Relaxed structures from a DFT study of HF adsorbed on fluorinated monoclinic ZrO2(001), with 7.5 bridging F per nm²

They can include metastable forms and reference structures, such as a clean host or a free molecule. Learned potentials proposed many of the starting structures, and made any amorphous part.

A slab (F17HO56Zr32), relaxed in r2SCAN+rVV10 with the first 28 atoms held:
106
Lattice="10.2553 0 0 0 10.4642 0 0 0 27" pbc="T T F"
F 4.083 1.177 5
F 9.21 1.177 5.001
F 4.082 6.41 5.001
F 9.21 6.41 5
O 4.286 3.775 5.25
O 9.414 3.775 5.249
O 4.287 9.007 5.25
O 9.413 9.007 5.25
F 1.43 0.992 5.605
F 6.557 0.99 5.606
F 1.429 6.222 5.605
F 6.558 6.223 5.606
Zr 3.063 4.962 6.159
Zr 8.192 4.962 6.159
Zr 3.063 10.194 6.159
Zr 8.191 10.194 6.16
Zr 0.015 2.413 6.381
Zr 5.142 2.413 6.381
Zr 0.015 7.645 6.381
Zr 5.143 7.645 6.382
O 1.687 3.578 6.772
O 6.816 3.578 6.772
O 1.687 8.81 6.772
O 6.815 8.811 6.773
O 3.662 1.249 7.48
O 8.789 1.249 7.48
O 3.662 6.481 7.479
O 8.79 6.48 7.48
O 4.071 3.918 7.791
O 9.201 3.918 7.788
O 4.068 9.151 7.801
O 9.203 9.152 7.8
O 0.891 1.599 8.288
O 6.02 1.598 8.274
O 0.893 6.833 8.275
O 6.022 6.831 8.272
Zr 2.494 2.803 8.702
Zr 7.622 2.796 8.697
Zr 2.486 8.041 8.714
Zr 7.622 8.032 8.7
Zr 4.765 0.229 9.132
Zr 4.758 5.466 9.13
Zr 9.895 5.457 9.122
Zr 9.909 0.221 9.152
O 1.281 4.239 9.493
O 6.407 4.238 9.487
O 1.296 9.477 9.522
O 6.42 9.483 9.485
O 3.193 1.331 10.096
O 8.326 1.331 10.101
O 3.191 6.573 10.09
O 8.328 6.559 10.076
O 3.642 3.884 10.377
O 8.775 3.878 10.369
O 3.666 9.127 10.409
O 8.783 9.11 10.393
O 0.423 0.954 11.026
O 5.566 0.972 10.975
O 0.441 6.207 10.973
O 5.56 6.211 10.963
Zr 2.088 4.984 11.34
Zr 7.213 5.01 11.307
Zr 7.207 10.216 11.334
Zr 2.125 10.235 11.408
Zr 4.308 2.391 11.771
Zr 9.464 2.419 11.767
Zr 4.351 7.668 11.784
Zr 9.518 7.653 11.766
O 6.03 8.778 12.15
O 0.804 3.613 12.181
O 5.939 3.632 12.185
O 0.87 8.836 12.201
O 2.735 1.337 12.711
O 7.861 1.3 12.737
O 2.769 6.538 12.691
O 7.933 6.532 12.67
O 8.299 3.979 12.939
O 3.181 3.978 12.966
O 3.25 9.216 13.044
O 8.367 9.213 12.99
O 5.12 1.683 13.643
O 5.181 6.815 13.676
O 0.03 6.897 13.715
O 10.166 1.694 13.761
Zr 6.755 2.849 13.978
Zr 1.685 2.781 14.079
Zr 6.856 7.949 14.057
Zr 1.754 8.042 14.086
Zr 8.908 0.206 14.309
Zr 3.769 5.483 14.315
Zr 8.942 5.471 14.299
Zr 3.838 0.324 14.615
F 5.465 9.291 14.749
F 5.449 4.251 14.84
F 0.3 9.504 14.807
F 0.325 4.264 14.859
O 7.698 6.598 15.238
O 2.568 6.664 15.244
O 7.468 1.307 15.317
O 2.349 1.405 15.257
F 7.943 3.896 15.387
F 2.808 3.988 15.445
F 2.735 9.234 15.532
F 7.935 9.226 15.473
H 6.747 0.906 15.849
F 4.946 0.828 16.169

A slab (F17HO56Zr32), relaxed in r2SCAN+rVV10 with the first 28 atoms held:
106
Lattice="10.2553 0 0 0 10.4642 0 0 0 27" pbc="T T F"
F 4.083 1.177 5
F 9.21 1.177 5.001
F 4.082 6.41 5.001
F 9.21 6.41 5
O 4.286 3.775 5.25
O 9.414 3.775 5.249
O 4.287 9.007 5.25
O 9.413 9.007 5.25
F 1.43 0.992 5.605
F 6.557 0.99 5.606
F 1.429 6.222 5.605
F 6.558 6.223 5.606
Zr 3.063 4.962 6.159
Zr 8.192 4.962 6.159
Zr 3.063 10.194 6.159
Zr 8.191 10.194 6.16
Zr 0.015 2.413 6.381
Zr 5.142 2.413 6.381
Zr 0.015 7.645 6.381
Zr 5.143 7.645 6.382
O 1.687 3.578 6.772
O 6.816 3.578 6.772
O 1.687 8.81 6.772
O 6.815 8.811 6.773
O 3.662 1.249 7.48
O 8.789 1.249 7.48
O 3.662 6.481 7.479
O 8.79 6.48 7.48
O 4.074 3.92 7.799
O 9.197 3.918 7.801
O 9.199 9.149 7.792
O 4.072 9.15 7.789
O 0.895 1.598 8.271
O 6.02 1.601 8.276
O 0.893 6.829 8.274
O 6.019 6.831 8.289
Zr 2.494 2.8 8.7
Zr 7.614 2.809 8.713
Zr 2.495 8.027 8.697
Zr 7.622 8.035 8.702
Zr 4.767 0.225 9.122
Zr 9.886 0.234 9.13
Zr 9.893 5.46 9.131
Zr 4.781 5.452 9.152
O 6.423 4.245 9.521
O 1.292 4.25 9.485
O 1.279 9.47 9.487
O 6.409 9.471 9.493
O 3.2 1.327 10.076
O 8.319 1.34 10.091
O 3.198 6.564 10.1
O 8.321 6.563 10.096
O 3.655 3.878 10.393
O 8.793 3.895 10.408
O 3.648 9.111 10.369
O 8.77 9.116 10.377
O 0.433 0.979 10.963
O 5.569 0.974 10.973
O 0.439 6.204 10.974
O 5.55 6.186 11.026
Zr 2.078 4.983 11.334
Zr 2.086 10.241 11.307
Zr 7.215 10.216 11.34
Zr 7.253 5.002 11.407
Zr 4.39 2.421 11.766
Zr 9.478 2.434 11.784
Zr 9.436 7.623 11.77
Zr 4.337 7.651 11.767
O 0.901 3.546 12.15
O 5.998 3.604 12.201
O 5.932 8.844 12.18
O 0.811 8.864 12.185
O 2.805 1.299 12.671
O 7.896 1.306 12.69
O 2.732 6.532 12.737
O 7.863 6.569 12.71
O 3.171 9.211 12.939
O 3.239 3.98 12.99
O 8.377 3.983 13.043
O 8.308 9.21 12.966
O 10.249 6.914 13.642
O 0.054 1.581 13.675
O 5.158 1.665 13.715
O 5.038 6.926 13.761
Zr 1.628 8.081 13.978
Zr 1.727 2.717 14.057
Zr 6.881 2.809 14.086
Zr 6.812 8.012 14.079
Zr 3.814 0.239 14.299
Zr 8.896 0.249 14.315
Zr 3.78 5.438 14.309
Zr 8.965 5.555 14.614
F 0.333 4.055 14.751
F 5.426 4.271 14.808
F 0.321 9.482 14.84
F 5.454 9.496 14.858
O 2.571 1.367 15.238
O 7.695 1.431 15.244
O 2.343 6.542 15.318
O 7.476 6.635 15.256
F 2.816 9.129 15.386
F 7.936 9.219 15.445
F 2.803 3.997 15.473
F 7.862 4.002 15.532
H 1.623 6.135 15.848
F 10.074 6.058 16.168

A slab (F17HO56Zr32), relaxed in r2SCAN+rVV10 with the first 28 atoms held:
106
Lattice="10.2553 0 0 0 10.4642 0 0 0 27" pbc="T T F"
F 4.083 1.177 5
F 9.21 1.177 5.001
F 4.082 6.41 5.001
F 9.21 6.41 5
O 4.286 3.775 5.25
O 9.414 3.775 5.249
O 4.287 9.007 5.25
O 9.413 9.007 5.25
F 1.43 0.992 5.605
F 6.557 0.99 5.606
F 1.429 6.222 5.605
F 6.558 6.223 5.606
Zr 3.063 4.962 6.159
Zr 8.192 4.962 6.159
Zr 3.063 10.194 6.159
Zr 8.191 10.194 6.16
Zr 0.015 2.413 6.381
Zr 5.142 2.413 6.381
Zr 0.015 7.645 6.381
Zr 5.143 7.645 6.382
O 1.687 3.578 6.772
O 6.816 3.578 6.772
O 1.687 8.81 6.772
O 6.815 8.811 6.773
O 3.662 1.249 7.48
O 8.789 1.249 7.48
O 3.662 6.481 7.479
O 8.79 6.48 7.48
O 4.071 3.916 7.791
O 9.2 3.918 7.791
O 4.066 9.152 7.801
O 9.205 9.151 7.795
O 0.898 1.595 8.279
O 6.016 1.599 8.279
O 0.891 6.833 8.274
O 6.023 6.83 8.273
Zr 2.497 2.801 8.706
Zr 7.62 2.797 8.694
Zr 2.484 8.041 8.708
Zr 7.624 8.033 8.7
Zr 4.762 0.228 9.14
Zr 9.912 0.222 9.141
Zr 4.768 5.46 9.127
Zr 9.886 5.463 9.128
O 1.282 4.241 9.487
O 6.41 4.238 9.488
O 1.296 9.476 9.523
O 6.416 9.48 9.48
O 3.188 1.333 10.124
O 8.332 1.332 10.085
O 3.193 6.568 10.083
O 8.324 6.565 10.084
O 3.651 3.877 10.374
O 8.769 3.885 10.378
O 3.656 9.124 10.406
O 8.788 9.112 10.381
O 0.441 0.973 11
O 5.56 0.963 10.984
O 0.445 6.217 10.965
O 5.552 6.196 10.975
Zr 2.105 5.012 11.308
Zr 7.196 4.98 11.338
Zr 7.214 10.205 11.333
Zr 2.114 10.231 11.402
Zr 9.442 2.406 11.748
Zr 4.345 2.397 11.795
Zr 4.352 7.664 11.78
Zr 9.497 7.653 11.768
O 6.005 8.791 12.148
O 0.805 3.641 12.169
O 5.947 3.603 12.186
O 0.866 8.831 12.194
O 7.874 1.284 12.68
O 2.772 6.538 12.685
O 7.913 6.518 12.678
O 2.732 1.326 12.805
O 3.179 3.991 12.944
O 8.309 3.952 12.98
O 3.245 9.208 13.032
O 8.346 9.193 12.968
O 5.131 1.65 13.681
O 10.234 1.688 13.67
O 5.168 6.84 13.692
O 0.022 6.89 13.709
Zr 1.637 2.858 13.96
Zr 6.825 2.778 14.097
Zr 1.732 8.025 14.082
Zr 6.865 7.988 14.055
Zr 8.905 0.252 14.311
Zr 3.791 5.484 14.312
Zr 8.906 5.487 14.311
Zr 3.868 0.275 14.542
F 5.45 9.36 14.741
F 0.317 4.269 14.837
F 0.31 9.488 14.812
F 5.424 4.219 14.853
O 7.696 1.436 15.235
O 2.559 6.631 15.237
O 7.692 6.652 15.243
O 2.224 1.392 15.343
F 2.782 3.917 15.405
F 7.907 9.248 15.439
F 7.912 4.021 15.461
F 2.728 9.226 15.505
H 2.468 1.632 16.246
F 4.539 0.803 16.273

A slab (F17HO56Zr32), relaxed in r2SCAN+rVV10 with the first 28 atoms held:
106
Lattice="10.2553 0 0 0 10.4642 0 0 0 27" pbc="T T F"
F 4.083 1.177 5
F 9.21 1.177 5.001
F 4.082 6.41 5.001
F 9.21 6.41 5
O 4.286 3.775 5.25
O 9.414 3.775 5.249
O 4.287 9.007 5.25
O 9.413 9.007 5.25
F 1.43 0.992 5.605
F 6.557 0.99 5.606
F 1.429 6.222 5.605
F 6.558 6.223 5.606
Zr 3.063 4.962 6.159
Zr 8.192 4.962 6.159
Zr 3.063 10.194 6.159
Zr 8.191 10.194 6.16
Zr 0.015 2.413 6.381
Zr 5.142 2.413 6.381
Zr 0.015 7.645 6.381
Zr 5.143 7.645 6.382
O 1.687 3.578 6.772
O 6.816 3.578 6.772
O 1.687 8.81 6.772
O 6.815 8.811 6.773
O 3.662 1.249 7.48
O 8.789 1.249 7.48
O 3.662 6.481 7.479
O 8.79 6.48 7.48
O 4.068 3.918 7.801
O 9.203 3.92 7.799
O 9.201 9.15 7.789
O 4.071 9.15 7.791
O 0.893 1.601 8.275
O 6.022 1.599 8.271
O 0.891 6.831 8.289
O 6.02 6.83 8.274
Zr 2.486 2.809 8.714
Zr 7.621 2.8 8.699
Zr 2.494 8.035 8.702
Zr 7.623 8.028 8.697
Zr 4.758 0.234 9.13
Zr 9.895 0.225 9.122
Zr 4.765 5.461 9.131
Zr 9.909 5.452 9.152
O 1.296 4.244 9.522
O 6.42 4.251 9.485
O 1.281 9.471 9.493
O 6.407 9.47 9.487
O 3.191 1.34 10.091
O 8.328 1.327 10.077
O 3.193 6.563 10.096
O 8.326 6.564 10.101
O 3.666 3.895 10.409
O 8.783 3.878 10.393
O 3.642 9.116 10.377
O 8.775 9.111 10.369
O 0.441 0.974 10.973
O 5.561 0.979 10.963
O 0.423 6.186 11.026
O 5.566 6.204 10.975
Zr 7.206 4.983 11.334
Zr 2.088 10.216 11.34
Zr 7.213 10.242 11.307
Zr 2.125 5.003 11.407
Zr 4.351 2.435 11.784
Zr 9.518 2.421 11.766
Zr 4.308 7.623 11.77
Zr 9.464 7.651 11.767
O 6.029 3.546 12.15
O 0.87 3.604 12.201
O 0.805 8.844 12.18
O 5.939 8.863 12.185
O 2.768 1.306 12.691
O 7.933 1.3 12.671
O 7.86 6.532 12.737
O 2.736 6.569 12.711
O 8.298 9.211 12.939
O 3.25 3.984 13.044
O 8.367 3.981 12.99
O 3.18 9.21 12.966
O 5.121 6.915 13.643
O 5.181 1.582 13.675
O 0.03 1.665 13.716
O 10.166 6.926 13.762
Zr 6.755 8.081 13.978
Zr 6.855 2.717 14.057
Zr 1.753 2.81 14.086
Zr 1.685 8.013 14.079
Zr 8.942 0.239 14.299
Zr 3.768 0.25 14.315
Zr 8.907 5.439 14.309
Zr 3.838 5.555 14.614
F 5.462 4.056 14.75
F 0.299 4.272 14.807
F 5.449 9.483 14.84
F 0.327 9.496 14.858
O 2.567 1.432 15.244
O 7.698 1.367 15.238
O 7.468 6.54 15.316
O 2.35 6.636 15.257
F 7.944 9.128 15.386
F 2.809 9.22 15.445
F 2.735 4.002 15.532
F 7.932 3.995 15.473
H 6.746 6.137 15.847
F 4.948 6.058 16.168

A slab (F17HO56Zr32), relaxed in r2SCAN+rVV10 with the first 28 atoms held:
106
Lattice="10.2553 0 0 0 10.4642 0 0 0 27" pbc="T T F"
F 4.083 1.177 5
F 9.21 1.177 5.001
F 4.082 6.41 5.001
F 9.21 6.41 5
O 4.286 3.775 5.25
O 9.414 3.775 5.249
O 4.287 9.007 5.25
O 9.413 9.007 5.25
F 1.43 0.992 5.605
F 6.557 0.99 5.606
F 1.429 6.222 5.605
F 6.558 6.223 5.606
Zr 3.063 4.962 6.159
Zr 8.192 4.962 6.159
Zr 3.063 10.194 6.159
Zr 8.191 10.194 6.16
Zr 0.015 2.413 6.381
Zr 5.142 2.413 6.381
Zr 0.015 7.645 6.381
Zr 5.143 7.645 6.382
O 1.687 3.578 6.772
O 6.816 3.578 6.772
O 1.687 8.81 6.772
O 6.815 8.811 6.773
O 3.662 1.249 7.48
O 8.789 1.249 7.48
O 3.662 6.481 7.479
O 8.79 6.48 7.48
O 4.077 3.919 7.795
O 9.195 3.92 7.801
O 9.2 9.148 7.791
O 4.071 9.151 7.792
O 0.896 1.598 8.272
O 6.018 1.602 8.274
O 0.889 6.831 8.279
O 6.026 6.828 8.28
Zr 2.496 2.8 8.7
Zr 7.612 2.809 8.708
Zr 2.492 8.029 8.695
Zr 7.625 8.034 8.706
Zr 4.758 0.231 9.128
Zr 9.895 0.228 9.127
Zr 4.784 5.454 9.141
Zr 9.889 5.46 9.14
O 1.288 4.248 9.48
O 6.424 4.245 9.523
O 1.282 9.47 9.488
O 6.409 9.474 9.487
O 3.196 1.333 10.084
O 8.32 1.336 10.084
O 3.204 6.564 10.085
O 8.316 6.565 10.124
O 3.661 3.88 10.381
O 8.784 3.892 10.406
O 3.641 9.117 10.378
O 8.779 9.109 10.375
O 0.425 0.964 10.975
O 5.572 0.984 10.966
O 0.433 6.195 10.984
O 5.568 6.204 11.001
Zr 2.086 4.973 11.333
Zr 2.068 10.212 11.338
Zr 7.232 10.244 11.308
Zr 7.241 4.999 11.402
Zr 4.315 7.638 11.748
Zr 4.37 2.421 11.768
Zr 9.48 2.432 11.78
Zr 9.472 7.629 11.795
O 0.877 3.559 12.148
O 5.994 3.599 12.193
O 0.819 8.835 12.187
O 5.933 8.873 12.169
O 2.786 1.286 12.678
O 7.899 1.306 12.686
O 2.746 6.517 12.68
O 7.86 6.558 12.805
O 8.306 9.224 12.944
O 3.218 3.961 12.969
O 8.373 3.976 13.032
O 3.182 9.184 12.98
O 0.04 1.608 13.692
O 5.15 1.659 13.71
O 0.003 6.883 13.683
O 5.106 6.921 13.671
Zr 6.765 8.091 13.96
Zr 1.737 2.756 14.055
Zr 6.859 2.793 14.082
Zr 1.698 8.011 14.097
Zr 3.779 0.255 14.311
Zr 8.919 0.252 14.312
Zr 3.777 5.485 14.312
Zr 8.996 5.507 14.542
F 0.323 4.129 14.742
F 5.438 4.257 14.812
F 5.445 9.502 14.837
F 0.296 9.452 14.854
O 2.563 1.42 15.243
O 7.686 1.399 15.238
O 2.567 6.668 15.235
O 7.352 6.624 15.341
F 2.78 4.015 15.44
F 7.911 9.149 15.406
F 7.855 3.994 15.506
F 2.785 9.254 15.461
H 7.59 6.861 16.246
F 9.662 6.033 16.276

A slab (F17HO56Zr32), relaxed in r2SCAN+rVV10 with the first 28 atoms held:
106
Lattice="10.2553 0 0 0 10.4642 0 0 0 27" pbc="T T F"
F 4.083 1.177 5
F 9.21 1.177 5.001
F 4.082 6.41 5.001
F 9.21 6.41 5
O 4.286 3.775 5.25
O 9.414 3.775 5.249
O 4.287 9.007 5.25
O 9.413 9.007 5.25
F 1.43 0.992 5.605
F 6.557 0.99 5.606
F 1.429 6.222 5.605
F 6.558 6.223 5.606
Zr 3.063 4.962 6.159
Zr 8.192 4.962 6.159
Zr 3.063 10.194 6.159
Zr 8.191 10.194 6.16
Zr 0.015 2.413 6.381
Zr 5.142 2.413 6.381
Zr 0.015 7.645 6.381
Zr 5.143 7.645 6.382
O 1.687 3.578 6.772
O 6.816 3.578 6.772
O 1.687 8.81 6.772
O 6.815 8.811 6.773
O 3.662 1.249 7.48
O 8.789 1.249 7.48
O 3.662 6.481 7.479
O 8.79 6.48 7.48
O 4.071 3.919 7.791
O 9.2 3.916 7.79
O 4.077 9.151 7.795
O 9.195 9.152 7.802
O 0.888 1.599 8.279
O 6.026 1.596 8.28
O 0.896 6.83 8.272
O 6.018 6.834 8.275
Zr 2.492 2.797 8.695
Zr 7.625 2.801 8.706
Zr 2.496 8.032 8.7
Zr 7.612 8.041 8.709
Zr 4.784 0.222 9.141
Zr 9.889 0.229 9.14
Zr 4.758 5.463 9.128
Zr 9.895 5.46 9.127
O 1.282 4.238 9.488
O 6.409 4.242 9.487
O 1.288 9.48 9.48
O 6.424 9.476 9.523
O 3.204 1.332 10.085
O 8.316 1.333 10.125
O 3.196 6.565 10.084
O 8.32 6.568 10.084
O 3.641 3.884 10.378
O 8.779 3.877 10.374
O 3.66 9.112 10.381
O 8.784 9.124 10.406
O 0.432 0.963 10.984
O 5.568 0.972 11.001
O 0.425 6.196 10.975
O 5.572 6.216 10.965
Zr 2.068 4.98 11.338
Zr 7.232 5.012 11.308
Zr 2.086 10.204 11.333
Zr 7.241 10.231 11.402
Zr 4.314 2.406 11.748
Zr 9.472 2.397 11.796
Zr 4.369 7.653 11.768
Zr 9.48 7.664 11.781
O 0.877 8.791 12.148
O 0.819 3.603 12.186
O 5.932 3.641 12.169
O 5.994 8.831 12.193
O 2.746 1.284 12.68
O 2.786 6.518 12.678
O 7.899 6.538 12.686
O 7.859 1.326 12.806
O 8.306 3.991 12.944
O 3.182 3.952 12.98
O 3.218 9.193 12.968
O 8.373 9.208 13.032
O 0.002 1.651 13.683
O 5.105 1.688 13.671
O 0.039 6.84 13.692
O 5.149 6.891 13.71
Zr 6.765 2.858 13.96
Zr 1.697 2.778 14.097
Zr 1.737 7.988 14.055
Zr 6.859 8.025 14.082
Zr 3.776 0.253 14.312
Zr 3.779 5.487 14.311
Zr 8.918 5.484 14.312
Zr 8.995 0.274 14.543
F 0.323 9.361 14.741
F 5.445 4.269 14.837
F 5.437 9.488 14.811
F 0.296 4.22 14.854
O 2.566 1.435 15.235
O 7.685 6.631 15.238
O 2.563 6.652 15.243
O 7.352 1.391 15.343
F 7.911 3.916 15.405
F 2.78 9.247 15.44
F 2.785 4.021 15.461
F 7.855 9.226 15.506
H 7.593 1.631 16.247
F 9.664 0.802 16.275

A slab (F17HO56Zr32), relaxed in r2SCAN+rVV10 with the first 28 atoms held:
106
Lattice="10.2553 0 0 0 10.4642 0 0 0 27" pbc="T T F"
F 4.083 1.177 5
F 9.21 1.177 5.001
F 4.082 6.41 5.001
F 9.21 6.41 5
O 4.286 3.775 5.25
O 9.414 3.775 5.249
O 4.287 9.007 5.25
O 9.413 9.007 5.25
F 1.43 0.992 5.605
F 6.557 0.99 5.606
F 1.429 6.222 5.605
F 6.558 6.223 5.606
Zr 3.063 4.962 6.159
Zr 8.192 4.962 6.159
Zr 3.063 10.194 6.159
Zr 8.191 10.194 6.16
Zr 0.015 2.413 6.381
Zr 5.142 2.413 6.381
Zr 0.015 7.645 6.381
Zr 5.143 7.645 6.382
O 1.687 3.578 6.772
O 6.816 3.578 6.772
O 1.687 8.81 6.772
O 6.815 8.811 6.773
O 3.662 1.249 7.48
O 8.789 1.249 7.48
O 3.662 6.481 7.479
O 8.79 6.48 7.48
O 4.072 3.918 7.789
O 9.2 3.917 7.791
O 4.074 9.152 7.8
O 9.196 9.15 7.801
O 0.893 1.597 8.274
O 6.019 1.599 8.289
O 0.895 6.83 8.271
O 6.02 6.833 8.276
Zr 2.495 2.795 8.697
Zr 7.622 2.803 8.701
Zr 2.494 8.032 8.7
Zr 7.614 8.041 8.714
Zr 9.893 0.229 9.132
Zr 4.767 5.457 9.122
Zr 9.886 5.466 9.13
Zr 4.781 0.221 9.152
O 1.279 4.238 9.487
O 6.409 4.239 9.493
O 1.292 9.483 9.485
O 6.423 9.476 9.522
O 3.198 1.331 10.101
O 8.321 1.331 10.096
O 3.2 6.559 10.076
O 8.319 6.572 10.091
O 3.648 3.878 10.369
O 8.77 3.884 10.377
O 3.655 9.11 10.393
O 8.793 9.127 10.409
O 0.439 0.972 10.975
O 5.55 0.954 11.026
O 0.433 6.212 10.963
O 5.569 6.206 10.973
Zr 2.086 5.009 11.307
Zr 7.215 4.984 11.34
Zr 2.078 10.215 11.334
Zr 7.253 10.234 11.407
Zr 4.337 2.418 11.767
Zr 9.435 2.391 11.77
Zr 4.39 7.653 11.766
Zr 9.479 7.667 11.784
O 0.811 3.631 12.185
O 5.933 3.612 12.18
O 0.901 8.779 12.151
O 5.997 8.836 12.202
O 2.733 1.299 12.737
O 7.863 1.337 12.71
O 2.805 6.532 12.67
O 7.896 6.538 12.69
O 3.171 3.979 12.939
O 8.308 3.977 12.966
O 3.239 9.212 12.991
O 8.377 9.215 13.044
O 10.248 1.682 13.643
O 0.054 6.812 13.674
O 5.158 6.897 13.715
O 5.039 1.693 13.761
Zr 1.628 2.848 13.978
Zr 6.813 2.779 14.079
Zr 1.727 7.948 14.057
Zr 6.881 8.041 14.086
Zr 3.78 0.205 14.309
Zr 3.814 5.47 14.299
Zr 8.896 5.481 14.315
Zr 8.967 0.322 14.615
F 0.322 4.25 14.84
F 0.332 9.284 14.753
F 5.426 9.502 14.808
F 5.454 4.263 14.858
O 2.572 6.599 15.238
O 7.695 6.663 15.244
O 2.342 1.308 15.317
O 7.477 1.403 15.256
F 2.815 3.896 15.387
F 7.937 3.986 15.445
F 2.803 9.228 15.473
F 7.861 9.234 15.532
H 1.625 0.904 15.852
F 10.073 0.822 16.17
